Computed properties of CaCrBr5Cl (P1)

This crystal was modelled from CaMnCl6 (C2; itself a constructed crystal) by replacing 83.3% of the Cl by Br in an ordered pattern, then replacing Mn by Cr.

How was it computed?
The DFT code relaxed the cell in r2SCAN+rVV10, with the DFT code's soft PAW datasets, plane waves to 500 eV, Gaussian smearing of 0.02 eV. That geometry also served for the hybrid HSE06. A copy was also relaxed with rVV10.

Computing times, on virtual CPUs of a shared Intel Xeon server
Method | k-points | One run
r2SCAN+rVV10 | 5×5×4 | 2.9 min on 4 CPUs
rVV10 | 5×5×4 | 2.8 min on 2 CPUs
r2SCAN | 5×5×4 | 3.1 min on 2 CPUs
r2SCANh | 3×3×3 | 6.9 min on 2 CPUs
HSE06 | 3×3×3 | 4.3 min on 2 CPUs
PBEsol+DMFT (w2dynamics) | 6×6×6 | not given
One run is the wall time to compute the 8-atom cell from scratch, at fixed geometry with those k-points, plus any analysis of its bands, orbitals and charges, which differs between methods. DMFT's k-points and times are for primitive cells, which can have fewer atoms, and one run covers its bands and all the iterations of its loop.

The formation energy's elemental references include the Br2 molecule. Bulk CaCrBr5Cl was computed with parallel spins. At its relaxed geometry under rVV10, the lower of two antiparallel starts ends within 15 meV per magnetic atom, so the true order is left open.

What does the calculation predict?
Property | r2SCAN+rVV10 | HSE06 | rVV10
Band gap (eV) | 0.07 | 0.57 | 0.00
Formation energy (eV/atom) | −1.568 | n/a | −1.436
Spin moment per atom (μB) | 0.25 | 0.25 | 0.25
Volume per atom (Å³) | 27.65 | n/a | 28.25

The r2SCAN+rVV10 gap is so narrow that the bands may be crossed or inverted. Dynamical mean-field theory (PBEsol+DMFT in w2dynamics; U = 5.7 eV and J = 0.7 eV on Cr d; a static U of 3 eV on Br p and 4 eV on Cl p) describes the paramagnet at 600 K. Such results depend on U and J, and some true Mott insulators stay metals. The paramagnet is a metal whose carriers scatter off the localised d electrons of Cr, so no mass enhancement is given. It has unscreened d moments of up to 3.2 μB.

What is known of its stability?
At 0 K, r2SCAN+rVV10 finds no imaginary vibration at the zone centre.

Where are the atoms?
The crystal is triclinic (P1). Its primitive cell in extended XYZ format, in Å:
8
Lattice="3.6395 -5.9877 -0.1639 3.1685 5.7111 0.3032 -2.0798 0.3437 5.5319" pbc="T T T"
Br 1.116 2.4 1.547
Br 3.682 2.051 4.436
Br 4.138 -0.133 1.363
Br 0.168 -0.087 3.925
Br 3.46 -1.659 4.145
Cl 1.526 -2.254 1.232
Ca 0.174 -0.077 0.457
Cr 1.321 -1.722 5.436